Relaxed structures: amorphous SiO2/HfO2 with an oxide layer of 75% Cs and 25% Mo

Each slab has the added oxide between SiO2 below and HfO2 above. Learned potentials melted, quenched and relaxed it. DFT then relaxed only its middle, for up to 12 steps.

A slab (Cs6Hf24Mo2O105Si24), relaxed in r2SCAN:
161
Lattice="10.5 0 0 0 10.5 0 0 0 31" pbc="T T F"
O 0.076 7.246 5.369
O 2.615 6.814 5.545
O 3.907 4.44 5.95
O 7.717 6.801 5.899
O 5.443 2.107 6.036
O 1.752 9.341 6.011
O 6.523 4.466 6.087
Si 1.427 7.761 6.121
O 3.986 0.092 6.195
O 5.176 6.732 6.188
Si 9.23 7.217 6.298
Si 3.738 6.014 6.378
O 6.92 10.473 6.381
Si 5.208 3.607 6.513
O 9.103 8.836 6.484
Si 5.449 0.635 6.715
Si 6.545 5.991 6.654
Si 2.524 10.424 6.943
O 1.488 1.186 7.169
Si 8.323 10.082 7.152
O 9.539 5.99 7.342
O 9.348 0.839 7.354
O 10.342 3.313 7.383
O 1.266 7.563 7.737
Si 0.108 1.765 7.863
O 3.376 6.123 7.963
O 5.057 3.62 8.129
Si 10.142 4.735 8.163
O 5.37 0.556 8.335
O 6.45 5.825 8.305
O 2.964 9.984 8.462
O 7.96 9.428 8.578
Si 2.001 6.512 8.734
O 1.083 5.178 8.774
Si 5.653 4.68 9.192
Si 4.172 0.146 9.34
O 0.306 1.853 9.427
O 9.172 4.822 9.508
O 9.214 7.526 9.877
Si 8.653 9.063 10.022
O 3.427 1.391 10.095
O 6.668 3.592 10.122
O 4.451 5.071 10.188
O 2.076 7.146 10.194
O 4.681 9.528 10.318
Si 8.801 6.06 10.507
O 9.819 10.161 10.5
Si 10.262 1.224 10.789
O 7.211 6.026 10.907
O 6.311 1.077 11.086
O 8.879 2.056 11.151
Si 7.223 2.438 11.15
O 7.582 8.981 11.235
O 5.06 7.338 11.416
Si 2.873 1.81 11.551
O 1.195 1.425 11.711
Si 3.974 4.804 11.717
Si 4.501 8.806 11.713
O 3.157 3.407 11.799
Si 2.175 7.218 11.801
O 9.506 5.894 11.945
Si 6.188 6.426 12.096
O 2.957 8.602 12.137
O 2.891 5.855 12.284
O 5.346 5.096 12.607
O 3.866 1.156 12.665
O 0.893 7.413 12.701
O 6.875 2.62 12.766
Si 7.692 8.785 12.858
O 5.247 9.537 12.915
Mo 5.856 0.896 13.039
Si 9.957 6.833 13.225
O 6.874 7.37 13.228
O 9.185 8.318 13.263
O 7.434 10.282 13.503
Cs 1.398 9.965 14.4
O 5.638 1.474 14.629
O 9.958 6.05 14.564
Cs 8.855 3.417 15.029
Cs 3.281 3.512 15.422
O 2.723 0.98 16.722
O 0.106 0.296 16.948
Cs 7.356 0.877 17.259
Cs 0.263 5.965 17.317
O 0.742 2.852 17.674
O 7.435 4.062 17.73
O 4.361 4.591 17.683
Mo 1.366 1.147 17.808
Hf 6.089 5.431 17.91
Cs 3.963 8.753 18.172
O 6.549 7.324 18.467
O 1.583 10.343 19.228
O 2.385 2.154 19.42
O 1.809 7.455 19.381
O 9.261 2.203 19.543
O 5.768 2.358 19.506
O 9.302 7.448 19.535
O 6.118 10.06 19.465
O 9.378 4.711 19.609
O 9.178 9.951 19.582
O 2.202 4.694 19.652
Hf 4.017 3.517 19.832
O 5.866 4.884 19.767
Hf 7.545 8.671 19.843
Hf 0.514 3.435 19.949
Hf 7.609 3.413 19.898
Hf 0.376 8.646 20.028
O 4.035 7.216 20.915
Hf 5.723 0.789 21.03
Hf 2.241 6.219 21.011
Hf 2.356 0.798 21.121
Hf 9.235 0.824 21.114
Hf 9.257 6.057 21.12
O 7.376 7.215 21.229
O 7.495 1.916 21.314
O 0.565 1.965 21.306
O 3.998 2.061 21.277
Hf 5.622 6.205 21.269
O 4.028 4.71 21.537
O 0.459 7.25 21.507
O 3.955 10.069 21.508
O 7.63 4.643 21.567
O 0.483 4.71 21.57
O 7.542 9.893 21.596
O 0.542 9.954 21.589
O 2.254 0.605 23.242
O 5.76 0.601 23.24
O 9.263 0.606 23.242
O 5.76 5.847 23.221
O 2.249 5.853 23.224
O 9.266 5.853 23.223
O 2.261 3.324 23.435
O 5.761 3.319 23.426
O 9.261 3.323 23.435
O 2.26 8.578 23.425
O 5.761 8.573 23.419
O 9.264 8.577 23.425
Hf 0.511 4.441 23.714
Hf 4.012 4.435 23.709
Hf 7.511 4.434 23.709
Hf 0.511 9.697 23.723
Hf 4.012 9.691 23.717
Hf 7.513 9.691 23.718
Hf 2.261 1.854 24.829
Hf 5.761 1.852 24.826
Hf 9.261 1.854 24.829
Hf 2.26 7.102 24.811
Hf 5.762 7.099 24.805
Hf 9.263 7.101 24.81
O 0.51 0.558 25.205
O 4.012 0.556 25.195
O 7.511 0.554 25.198
O 0.511 3.003 25.248
O 4.014 3 25.248
O 7.508 2.999 25.247
O 0.51 5.808 25.188
O 4.01 5.806 25.175
O 7.513 5.804 25.177
O 4.013 8.247 25.237
O 7.51 8.244 25.235
O 0.512 8.251 25.242

A slab (Cs6Hf24Mo2O105Si24), relaxed in r2SCAN:
161
Lattice="10.5 0 0 0 10.5 0 0 0 30" pbc="T T F"
O 3.533 9.895 5.045
O 1.272 0.677 5.134
O 3.287 2.171 5.101
O 3.229 7.18 5.395
O 9.991 2.781 5.488
Si 2.821 0.724 5.648
O 2.45 4.68 5.612
O 9.232 0.253 5.837
O 5.011 3.895 5.789
Si 0.002 1.269 5.895
O 7.404 2.807 5.945
Si 3.462 3.5 6.008
Si 3.416 8.642 6.076
Si 2.376 6.126 6.306
Si 8.826 3.444 6.416
O 8.62 5.064 6.515
O 0.836 6.633 6.468
Si 6.089 3.212 6.792
O 1.993 8.897 6.872
O 4.726 8.61 7.009
O 7.237 9.408 6.963
Si 8.752 9.887 7.137
O 6.768 6.92 7.209
O 3.221 0.674 7.255
O 9.786 8.64 7.309
Si 0.744 7.982 7.398
O 0.48 1.343 7.455
O 5.498 1.942 7.614
O 3.233 3.182 7.607
Si 7.53 5.58 7.631
Si 6.188 8.374 7.627
O 6.457 4.384 7.844
O 3.021 6.167 7.821
O 9.069 2.975 7.958
Si 3.953 1.817 8.156
O 8.807 0.345 8.456
Si 9.789 1.639 8.515
O 8.638 5.938 8.819
O 1.17 7.802 8.944
Si 2.203 6.557 9.208
O 5.88 8.388 9.213
O 0.994 5.473 9.586
O 3.876 1.428 9.706
Si 9.844 5.667 9.899
O 10.131 1.822 10.102
O 3.521 6.916 10.078
Si 4.732 8.006 10.362
O 9.447 4.275 10.572
O 3.96 9.383 10.706
Si 4.311 0.486 11.04
O 9.644 6.846 10.983
Cs 8.208 9.785 11.146
Si 9.553 2.842 11.245
O 5.702 7.272 11.424
O 5.791 0.592 11.495
O 8.043 2.424 11.715
O 6.584 4.677 11.902
O 3.204 0.993 12.188
O 1.901 7.202 12.175
Si 6.278 6.194 12.539
O 10.442 2.994 12.613
Si 9.372 6.818 12.592
Si 7.179 3.406 12.727
Cs 3.139 4.292 12.681
O 7.783 6.815 12.869
O 0.945 10.231 13.072
O 10.174 5.562 13.23
O 9.988 8.184 13.177
Si 2.43 0.305 13.443
Mo 1.432 8.27 13.421
O 6.048 2.668 13.613
O 5.294 6.11 13.734
O 8.293 3.882 13.817
Si 9.9 4.072 13.786
O 3.068 9.318 13.764
Cs 5.976 9.203 14.225
O 2.327 1.202 14.787
O 1.525 7.426 14.903
Cs 9.552 0.828 15.169
Si 5.693 2.495 15.2
O 0.094 3.768 15.179
O 5.031 1.062 15.552
O 4.404 3.445 15.627
O 6.998 2.748 16.121
O 9.171 8.579 16.088
Cs 4.135 6.232 16.233
Hf 3.321 1.959 16.392
O 6.713 7.342 16.439
O 9.133 5.69 16.578
Mo 8.361 7.289 16.921
Hf 0.155 4.381 17.153
O 1.577 2.769 17.255
O 1.427 5.802 17.358
Cs 1.334 8.989 17.466
Hf 7.286 2.699 18.08
O 3.922 1.505 18.235
O 9.072 3.51 18.389
O 7.6 0.821 18.581
O 8.462 7.576 18.689
O 3.485 7.442 18.919
O 6.127 3.893 18.991
O 3.364 4.226 19.086
O 1.973 0.607 19.32
Hf 2.005 2.672 19.302
Hf 2.127 5.992 19.288
O 0.716 4.325 19.37
O 0.637 6.981 19.998
Hf 4.064 0.548 20.131
O 10.332 9.427 20.084
O 5.481 9.541 20.145
Hf 7.188 0.428 20.443
O 5.656 1.714 20.494
Hf 9.543 3.773 20.498
Hf 4.839 4.247 20.454
O 5.707 6.058 20.467
Hf 4.602 7.642 20.518
Hf 9.38 7.624 20.506
O 0.431 2.173 20.617
Hf 0.907 0.198 20.919
O 3.187 2.296 20.984
O 8.269 2.253 20.982
O 8.764 5.637 20.96
O 3.232 5.843 21.056
O 8.071 9.206 21.112
O 2.895 9.486 21.062
O 4.442 0.521 22.65
O 4.444 7.52 22.647
O 9.693 0.512 22.664
O 4.442 4.019 22.651
O 9.695 4.013 22.667
O 9.695 7.515 22.667
O 1.915 0.516 22.845
O 1.917 4.019 22.849
O 1.914 7.518 22.844
O 7.167 0.525 22.857
O 7.169 4.021 22.855
O 7.171 7.523 22.856
Hf 3.034 2.268 23.131
Hf 3.033 5.771 23.131
Hf 3.033 9.268 23.129
Hf 8.285 9.274 23.15
Hf 8.285 2.271 23.151
Hf 8.286 5.771 23.151
Hf 0.453 0.514 24.244
Hf 5.694 0.524 24.239
Hf 0.454 4.015 24.246
Hf 5.695 4.022 24.238
Hf 0.453 7.516 24.246
Hf 5.695 7.523 24.235
O 4.404 2.275 24.607
O 9.662 2.265 24.62
O 4.402 5.776 24.605
O 9.658 5.764 24.624
O 4.402 9.273 24.603
O 9.658 9.272 24.623
O 1.604 2.265 24.663
O 6.845 2.275 24.673
O 1.601 5.77 24.663
O 6.842 5.773 24.668
O 1.602 9.263 24.663
O 6.842 9.274 24.669

A slab (Cs6Hf24Mo2O105Si24), relaxed in r2SCAN:
161
Lattice="10.5 0 0 0 10.5 0 0 0 30" pbc="T T F"
O 6.418 1.572 5.014
O 6.151 4.342 5.04
O 4.098 6.416 5.015
O 1.29 6.825 5.06
O 8.534 3.008 5.187
O 9.166 7.465 5.16
O 7.341 9.453 5.321
O 0.769 2.7 5.586
Si 6.956 3.012 5.584
O 10.021 4.987 5.649
Si 5.498 5.743 5.648
O 6.619 6.899 5.591
O 4.811 10.078 5.579
Si 6.309 0.128 5.774
Si 10.364 6.546 5.79
Si 2.75 7.057 5.754
Si 7.791 7.989 5.874
O 2.642 0.963 6.044
Si 9.867 3.431 5.995
O 2.774 8.665 5.985
Si 3.431 10.082 6.408
Si 2.055 2.389 6.542
O 3.116 3.634 6.563
O 2.64 6.227 7.148
O 6.863 2.955 7.217
O 5.06 5.32 7.154
O 6.517 0.387 7.359
O 10.346 6.828 7.401
Si 3.524 4.917 7.507
O 8.091 8.083 7.482
O 9.66 3.035 7.569
O 3.594 10.123 8.015
O 1.585 2.335 8.101
Si 6.589 1.735 8.244
Si 9.029 7.041 8.321
O 8.13 5.674 8.495
Si 0.188 2.762 8.8
O 5.202 2.082 9.005
O 3.351 4.683 9.084
O 7.668 1.393 9.408
Si 3.35 9.864 9.568
O 0.164 4.139 9.681
O 10.389 1.543 9.82
O 5.851 4.705 9.845
O 9.513 7.514 9.795
Si 7.271 5.439 9.857
O 4.22 8.538 9.971
O 1.802 9.53 9.954
O 6.848 6.955 10.267
Si 4.318 4.76 10.376
O 3.714 0.655 10.503
Si 4.767 1.894 10.566
O 8.246 4.548 10.819
O 7.116 9.593 10.752
Si 7.409 0.691 10.864
O 4.143 3.305 11.127
Si 9.853 4.353 11.086
O 3.96 6.138 11.229
O 6.064 1.416 11.432
Si 10.241 1.443 11.441
Si 9.71 7.315 11.402
Si 4.093 7.791 11.416
Si 6.942 8.115 11.381
Si 1.475 9.398 11.547
O 10.252 5.803 11.74
O 8.752 0.854 11.751
O 10.241 3.014 11.946
O 0.3 8.365 11.909
O 0.889 0.388 12.003
O 2.836 8.603 12.14
O 8.312 7.692 12.18
O 5.522 8.033 12.197
O 6.623 3.329 14.11
O 9.44 3.131 14.792
Cs 4.993 5.847 14.869
Cs 0.301 5.789 15.206
Mo 7.804 3.265 15.4
O 4.814 8.707 15.537
Cs 7.576 9.519 15.955
Cs 4.195 2.014 16.083
O 2.568 4.53 16.229
O 7.651 4.859 16.321
O 7.496 1.881 16.4
O 2.674 9.748 16.914
O 9.017 7.357 17.012
Mo 4.156 8.873 17.144
Cs 0.316 1.355 17.222
O 3.481 7.128 17.332
O 5.27 10.296 17.682
Hf 7.818 6.169 17.848
Hf 3.245 5.183 17.887
O 6.215 7.445 17.922
O 4.923 4.078 17.97
Cs 0.624 8.152 18.636
O 1.696 5.446 19.195
O 1.659 2.68 19.285
O 9.255 5.515 19.31
O 9.454 2.595 19.411
O 4.098 8.908 19.434
O 4.215 2.002 19.592
O 6.721 5.564 19.594
Hf 5.378 0.303 19.692
O 4.231 5.764 19.766
O 6.727 1.803 19.872
Hf 5.51 3.699 19.918
Hf 0.321 4.047 19.886
Hf 5.585 7.354 19.933
O 6.807 9.361 19.974
O 1.926 0.321 20.938
Hf 2.71 2.198 20.939
Hf 8.374 2.22 20.99
Hf 8.171 5.584 21.107
O 1.818 7.514 21.1
Hf 2.777 5.784 21.158
Hf 2.954 9.151 21.193
O 7.078 3.839 21.294
Hf 8.276 8.932 21.274
O 1.672 4.021 21.435
O 6.998 7.281 21.389
O 4.534 0.145 21.55
O 9.096 0.308 21.464
O 4.254 3.803 21.502
O 9.505 7.399 21.507
O 9.576 3.961 21.589
O 4.325 7.432 21.643
O 3.12 2.117 23.236
O 8.37 2.117 23.239
O 3.12 5.619 23.237
O 8.37 5.618 23.239
O 3.121 9.117 23.236
O 8.371 9.115 23.238
O 0.398 2.114 23.439
O 5.649 2.116 23.434
O 0.398 5.614 23.437
O 5.649 5.615 23.433
O 0.399 9.115 23.436
O 5.649 9.117 23.433
Hf 4.538 0.367 23.721
Hf 9.788 0.362 23.724
Hf 4.537 3.867 23.72
Hf 9.786 3.863 23.725
Hf 4.537 7.366 23.719
Hf 9.786 7.364 23.724
Hf 1.874 2.114 24.824
Hf 7.123 2.115 24.824
Hf 1.874 5.613 24.824
Hf 7.123 5.615 24.824
Hf 1.875 9.113 24.823
Hf 7.122 9.115 24.823
O 0.729 0.363 25.249
O 3.171 0.366 25.193
O 5.978 0.367 25.246
O 8.42 0.364 25.196
O 3.169 3.866 25.192
O 5.978 3.867 25.247
O 8.419 3.867 25.198
O 0.73 7.364 25.249
O 3.17 7.366 25.195
O 5.979 7.366 25.245
O 8.419 7.366 25.198
O 0.728 3.864 25.252

A slab (Cs6Hf24Mo2O105Si24), relaxed in r2SCAN:
161
Lattice="10.5 0 0 0 10.5 0 0 0 31" pbc="T T F"
O 2.559 4.74 5.434
O 4.433 6.752 5.448
O 5.259 4.156 5.504
O 10.474 4.151 5.771
Si 4.066 5.213 5.882
O 2.59 8.597 5.88
O 5.133 9.379 5.944
O 5.955 1.586 5.989
O 7.864 3.404 6.181
O 10.284 9.016 6.159
Si 4.122 8.143 6.287
Si 6.244 3.152 6.368
Si 1.242 4.993 6.386
O 0.971 6.608 6.417
O 7.634 10.082 6.445
Si 6.064 0.06 6.602
Si 1.165 8.214 6.588
Si 9.262 3.897 6.846
Si 8.955 9.348 7.084
O 3.843 5.244 7.481
O 9.126 5.378 7.488
O 8.441 7.936 7.658
O 5.896 3.523 7.914
O 1.379 4.453 7.937
O 4.256 7.725 7.885
O 5.434 0.229 8.102
O 9.848 2.943 8.06
O 1.408 8.662 8.121
O 6.817 6.023 8.261
Si 8.358 6.497 8.338
O 9.446 10.3 8.298
Si 3.867 6.323 8.675
Si 0.545 3.571 9.035
Si 6.134 4.733 8.975
O 2.501 6.547 9.436
O 7.339 1.038 9.502
Si 1.707 7.949 9.514
Si 5.769 0.682 9.581
Si 8.753 0.279 9.691
O 4.858 5.523 9.691
O 1.454 2.469 9.828
O 8.702 6.415 9.911
O 4.892 1.922 10.155
O 7.033 4.138 10.164
O 0.091 4.673 10.174
O 0.334 7.514 10.156
O 2.587 8.943 10.401
O 9.642 1.389 10.455
O 5.472 9.941 10.579
Si 10.103 6.158 10.684
O 8.5 9.571 10.757
Si 1.696 2.044 11.386
Si 4.634 2.351 11.71
O 1.996 0.482 11.764
Si 7.077 4.177 11.816
O 3.064 2.792 11.89
Si 2.418 9.415 11.924
Si 9.373 1.934 11.973
O 8.252 3.042 12.142
O 5.575 3.532 12.203
Si 5.305 10.007 12.186
O 0.404 2.443 12.326
O 10.297 6.315 12.28
Si 8.323 9.656 12.385
O 4.974 1.039 12.622
O 7.234 5.498 12.616
O 3.927 9.21 12.607
O 1.34 8.548 12.725
O 8.892 0.63 12.832
O 6.723 9.502 12.805
O 9.187 8.538 13.108
Si 0.048 7.614 13.309
Cs 4.593 6.136 13.539
Cs 2.216 1.697 14.784
O 0.3 7.2 14.788
Cs 8.406 5.527 15.668
O 4.845 2.756 15.995
O 2.636 4.443 16.069
O 5.173 5.484 16.621
Cs 2.574 7.33 16.795
Mo 4.085 4.006 16.92
O 3.366 0.064 16.956
Cs 6.382 0.449 17.395
O 0.835 0.956 17.357
O 3.22 2.504 18.107
Mo 2.348 0.81 18.168
O 7.053 4.059 18.236
O 6.795 7.508 18.198
Cs 10.188 8.668 18.404
Hf 6.02 5.76 18.588
O 4.191 4.646 18.758
O 2.295 9.87 19.307
O 8.129 10.02 19.697
O 2.089 7.231 19.944
O 1.779 1.813 20.022
O 8.933 2.019 19.986
O 5.291 2.144 20.023
O 1.614 4.391 20.005
O 5.064 7.149 20.036
O 5.191 9.754 19.977
Hf 7.203 3.166 20.058
O 8.602 7.284 20.104
Hf 3.394 3.247 20.244
Hf 6.994 8.493 20.226
Hf 3.528 8.558 20.433
O 8.745 4.477 20.497
Hf 10.469 3.375 20.625
O 6.209 4.852 20.576
Hf 8.681 0.507 21.421
O 10.494 10.111 21.408
Hf 1.755 5.997 21.509
Hf 5.286 0.69 21.552
O 3.559 4.794 21.577
Hf 8.977 6.178 21.649
Hf 1.644 0.599 21.692
Hf 5.147 6.029 21.736
O 3.393 10.025 21.803
O 7.048 2.042 21.949
O 6.946 9.929 21.883
O 3.531 2.083 22.002
O 0.125 4.815 21.985
O 0.117 2.083 22.122
O 6.976 7.14 22.065
O 0.116 7.274 22.087
O 3.515 7.339 22.12
O 1.781 0.891 23.743
O 5.279 0.892 23.743
O 8.782 0.891 23.743
O 1.779 6.142 23.741
O 5.28 6.143 23.742
O 8.782 6.142 23.74
O 1.78 3.417 23.935
O 5.28 3.417 23.937
O 8.778 3.418 23.935
O 1.78 8.669 23.933
O 5.28 8.669 23.936
O 8.78 8.668 23.935
Hf 0.028 2.302 24.225
Hf 3.53 2.302 24.226
Hf 7.029 2.303 24.226
Hf 0.029 7.553 24.224
Hf 3.529 7.553 24.224
Hf 7.029 7.553 24.224
Hf 1.78 4.888 25.324
Hf 5.28 4.889 25.325
Hf 8.78 4.889 25.325
Hf 1.78 10.138 25.325
Hf 5.281 10.139 25.326
Hf 8.781 10.138 25.326
O 0.031 0.933 25.7
O 3.53 0.932 25.701
O 7.03 0.931 25.7
O 0.029 3.741 25.748
O 0.029 6.183 25.698
O 3.529 6.183 25.698
O 7.032 6.182 25.698
O 0.03 8.99 25.749
O 3.529 8.991 25.75
O 3.53 3.741 25.751
O 7.029 3.741 25.753
O 7.03 8.99 25.752

A slab (Cs6Hf24Mo2O105Si24), relaxed in r2SCAN:
161
Lattice="10.5 0 0 0 10.5 0 0 0 31" pbc="T T F"
O 8.712 0.802 5.473
O 3.571 0.845 5.639
O 0.924 1.578 5.587
O 3.072 6.178 5.628
O 9.361 3.34 5.715
O 2.744 3.464 5.728
O 8.337 8.736 5.914
O 6.132 10.405 5.871
O 0.664 5.128 6.036
Si 9.87 1.815 6.052
O 8.807 6.131 6.124
O 4.128 8.732 6.098
Si 2.43 1.911 6.156
Si 7.721 10.218 6.216
Si 2.249 4.91 6.277
Si 4.583 10.281 6.397
Si 9.651 4.77 6.458
Si 3.612 7.319 6.684
Si 8.448 7.494 6.954
O 4.711 6.505 7.563
O 7.008 7.413 7.648
O 9.931 1.533 7.656
O 2.352 7.602 7.694
O 2.51 1.845 7.783
O 7.852 10.403 7.829
O 2.392 4.998 7.902
O 4.439 0.126 8
O 9.295 4.494 8.031
O 9.434 7.773 8.232
O 7.606 2.42 8.325
O 6.715 4.896 8.412
Si 6.062 6.389 8.423
Si 8.604 1.15 8.509
Si 2.115 6.365 8.733
Si 3.667 1.329 8.802
Si 7.96 3.932 8.783
O 4.771 2.489 9.178
O 0.662 6.337 9.375
Si 9.911 7.292 9.702
O 3.213 6.539 9.88
O 5.904 6.907 9.938
O 8.952 0.787 10.027
O 3.111 0.602 10.118
O 8.34 3.762 10.342
O 8.766 6.441 10.494
Si 4.482 3.252 10.679
O 10.361 8.42 10.75
O 2.966 3.83 10.796
O 0.416 4.113 11.02
O 5.427 4.55 10.96
Cs 6.246 9.888 11.04
O 0.84 0.491 11.154
O 2.713 8.757 11.171
Si 5.604 6.112 11.323
Si 2.943 7.158 11.348
Si 9.779 0.764 11.438
Si 2.324 10.36 11.379
Si 9.447 3.707 11.521
O 4.819 2.181 11.825
Si 1.816 4.433 11.8
O 1.907 6.085 11.995
O 9.484 2.206 12.13
Si 8.459 6.283 12.101
O 4.39 6.894 12.071
O 6.859 6.359 12.313
O 9.174 10.059 12.328
Si 10.156 8.703 12.402
O 8.931 4.805 12.613
O 3.035 0.417 12.702
O 9.175 7.475 12.903
Si 4.324 1.343 13.186
O 1.807 3.742 13.235
O 0.931 8.955 13.236
O 5.504 0.452 13.704
O 3.795 2.417 14.273
Cs 3.686 8.518 14.479
O 3.273 5.42 14.932
Mo 2.689 3.816 15.034
Cs 6.546 3.147 15.203
O 1.162 3.784 15.823
O 6.246 6.949 16.483
O 3.706 3.363 16.633
O 3.785 7.7 17.254
Cs 3.816 0.181 17.584
Cs 8.918 9.592 17.626
Mo 5.319 7.287 17.858
O 5.824 2.259 18.441
Hf 4.378 3.563 18.445
O 6.166 8.814 18.372
O 5.351 5.408 18.457
Cs 0.992 5.611 18.519
O 2.759 3.087 19.549
O 10.108 7.918 19.934
O 7.566 0.209 20.044
O 10.427 3.409 20.029
O 2.365 7.646 20.026
O 2.39 0.233 20.077
O 10.366 0.334 20.115
O 4.994 7.338 20.068
O 5.078 0.218 20.244
Hf 6.319 1.859 20.449
O 5.129 3.736 20.407
Hf 6.188 5.557 20.448
Hf 1.172 1.934 20.476
O 7.707 4.32 20.468
O 7.484 7.116 20.483
Hf 6.368 9.02 20.561
Hf 1.17 9.104 20.568
Hf 8.971 0.313 21.639
Hf 9.237 3.72 21.581
O 2.66 5.417 21.625
Hf 3.548 7.28 21.609
Hf 9.152 7.439 21.602
Hf 3.703 0.247 21.744
O 7.892 2.059 21.726
Hf 3.631 3.744 21.766
O 7.857 9.1 21.943
O 2.527 2.047 21.985
O 5.102 1.928 22.146
O 9.932 5.589 22.067
O 5.075 8.995 22.132
O 2.536 9.063 22.107
O 10.404 1.966 22.168
O 5.191 5.589 22.163
O 10.385 9.084 22.193
O 3.922 0.285 23.82
O 9.175 0.28 23.819
O 3.923 3.773 23.811
O 9.177 3.791 23.811
O 3.928 7.262 23.817
O 9.18 7.291 23.81
O 1.201 0.281 24.025
O 6.447 0.283 24.015
O 1.2 3.784 24.013
O 6.452 3.782 23.999
O 1.207 7.285 24.01
O 6.453 7.278 24
Hf 0.088 2.034 24.303
Hf 5.331 2.034 24.301
Hf 0.087 5.537 24.297
Hf 5.332 5.529 24.295
Hf 0.087 9.032 24.308
Hf 5.339 9.028 24.299
Hf 2.672 0.28 25.409
Hf 7.919 0.284 25.399
Hf 2.671 3.78 25.4
Hf 7.916 3.786 25.391
Hf 2.671 7.276 25.402
Hf 7.921 7.282 25.392
O 1.521 2.035 25.834
O 3.962 2.033 25.777
O 6.769 2.039 25.824
O 9.207 2.04 25.765
O 1.518 5.534 25.829
O 3.961 5.52 25.771
O 6.766 5.533 25.821
O 9.208 5.541 25.762
O 1.523 9.026 25.839
O 3.963 9.024 25.765
O 6.772 9.03 25.823
O 9.211 9.033 25.775

A slab (Cs6Hf24Mo2O105Si24), relaxed in r2SCAN:
161
Lattice="10.5 0 0 0 10.5 0 0 0 31" pbc="T T F"
O 4.519 5.859 5.422
O 4.384 8.617 5.523
O 6.736 7.377 5.561
O 4.951 3.143 5.756
O 8.844 5.83 5.899
Si 5.155 7.275 5.944
O 5.227 0.574 5.958
O 8.979 3.137 6.098
O 2.621 10.382 6.21
O 0.638 4.596 6.355
Si 4.517 4.554 6.413
Si 4.161 9.939 6.43
Si 8.043 7.101 6.495
O 8.569 0.456 6.604
Si 9.541 4.578 6.614
O 9.036 8.365 6.557
O 1.422 2.11 6.665
Si 5.426 1.963 6.773
Si 8.461 1.982 7.12
O 3.075 4.313 7.106
Si 1.598 0.597 7.246
Si 1.624 3.633 7.22
O 6.899 2.22 7.339
Si 9.264 9.726 7.394
O 0.322 10.137 7.439
O 5.689 4.797 7.519
O 5.017 7.252 7.571
O 7.51 6.721 7.993
O 4.508 1.939 8.127
O 4.37 9.854 8.069
O 9.303 4.631 8.248
Si 6.006 6.187 8.292
O 9.339 2.092 8.501
O 2.257 0.732 8.725
O 1.1 3.578 8.773
Si 3.866 0.668 8.911
O 8.564 9.489 8.861
Si 10.008 3.449 9.133
O 5.882 6.065 9.892
Cs 6.426 3.198 10.36
O 4.222 0.725 10.474
O 7.248 8.187 10.528
Si 8.431 9.266 10.455
O 9.599 3.401 10.662
O 9.807 8.61 11.038
O 1.849 4.059 11.09
Si 6.72 6.814 11.112
O 7.932 0.115 11.167
O 3.384 8.404 11.391
O 7.864 5.836 11.649
O 1.037 6.592 11.702
O 3.573 5.818 11.891
Si 2.029 5.375 12.036
Si 4.251 1.012 12.099
Si 0.079 7.817 12.222
Si 9.597 3.048 12.276
O 5.709 7.194 12.302
Si 4.129 7.25 12.323
O 3.358 2.347 12.386
Si 1.936 3.107 12.436
O 5.813 1.152 12.451
O 8.278 2.184 12.578
O 0.539 2.289 12.598
Si 7.46 0.722 12.662
Si 2.717 9.016 12.78
O 1.106 8.92 12.893
O 9.609 4.492 12.97
O 3.377 10.46 12.979
Si 8.589 5.759 13.166
O 9.54 7.133 13.24
O 1.954 4.447 13.421
O 3.465 7.863 13.706
O 7.723 10.317 13.876
O 7.536 5.655 14.294
O 8.822 3.726 15.637
Cs 9.396 9.06 15.906
O 6.009 4.155 16.145
Mo 7.603 4.819 16.291
O 7.717 6.67 16.668
Cs 0.942 3.963 16.75
Cs 5.225 8.206 16.989
O 2.525 7.032 17.227
O 10.305 6.625 17.662
Cs 7.428 1.556 17.785
O 7.987 4.538 18.055
O 0.861 9.077 18.296
Mo 1.31 7.325 18.428
O 7.665 8.714 18.527
Hf 8.359 6.833 18.653
Cs 4.173 4.546 18.752
O 1.588 5.827 19.581
O 6.734 6.106 19.722
O 5.652 0.321 19.981
O 1.932 3.029 20.006
O 6.145 3.047 20.016
O 9.67 7.928 20.018
O 9.214 0.089 20.128
O 2.307 0.235 20.141
O 9.324 5.5 20.098
O 2.34 8.147 20.066
O 9.307 2.97 20.193
O 5.573 8.35 20.259
Hf 7.321 9.585 20.385
Hf 7.636 4.279 20.495
Hf 0.517 9.629 20.457
Hf 0.473 4.228 20.574
Hf 3.994 9.669 20.635
O 4.108 5.894 21.386
Hf 2.324 1.806 21.623
Hf 5.718 1.851 21.621
Hf 5.859 6.857 21.594
Hf 9.213 1.564 21.702
Hf 2.398 6.847 21.685
Hf 9.388 6.863 21.74
O 7.417 0.574 21.833
O 0.521 0.597 21.866
O 4.057 0.557 21.993
O 0.636 5.739 21.977
O 7.569 5.705 22.019
O 7.629 8.293 21.957
O 4.021 3.013 22.106
O 0.551 8.348 22.095
O 0.544 3.071 22.196
O 7.561 3.063 22.167
O 3.888 8.342 22.172
O 2.299 1.924 23.799
O 5.791 1.922 23.801
O 9.285 1.921 23.801
O 2.295 7.18 23.775
O 5.788 7.175 23.779
O 9.287 7.176 23.775
O 5.79 4.448 23.995
O 9.291 4.447 23.99
O 2.295 4.45 23.985
O 2.297 9.707 23.973
O 5.8 9.705 23.976
O 9.295 9.705 23.974
Hf 0.543 3.336 24.282
Hf 4.042 3.332 24.287
Hf 7.54 3.334 24.288
Hf 0.546 8.59 24.253
Hf 4.047 8.588 24.255
Hf 7.545 8.587 24.257
Hf 2.298 0.666 25.377
Hf 5.798 0.666 25.38
Hf 9.296 0.666 25.379
Hf 2.294 5.928 25.363
Hf 5.791 5.928 25.371
Hf 9.292 5.928 25.366
O 0.542 7.22 25.725
O 4.04 7.22 25.732
O 7.54 7.22 25.733
O 0.545 1.961 25.752
O 4.044 1.96 25.761
O 7.54 1.962 25.762
O 0.545 4.78 25.8
O 4.039 4.778 25.807
O 7.543 4.781 25.805
O 0.547 10.018 25.791
O 4.048 10.016 25.791
O 7.549 10.017 25.796
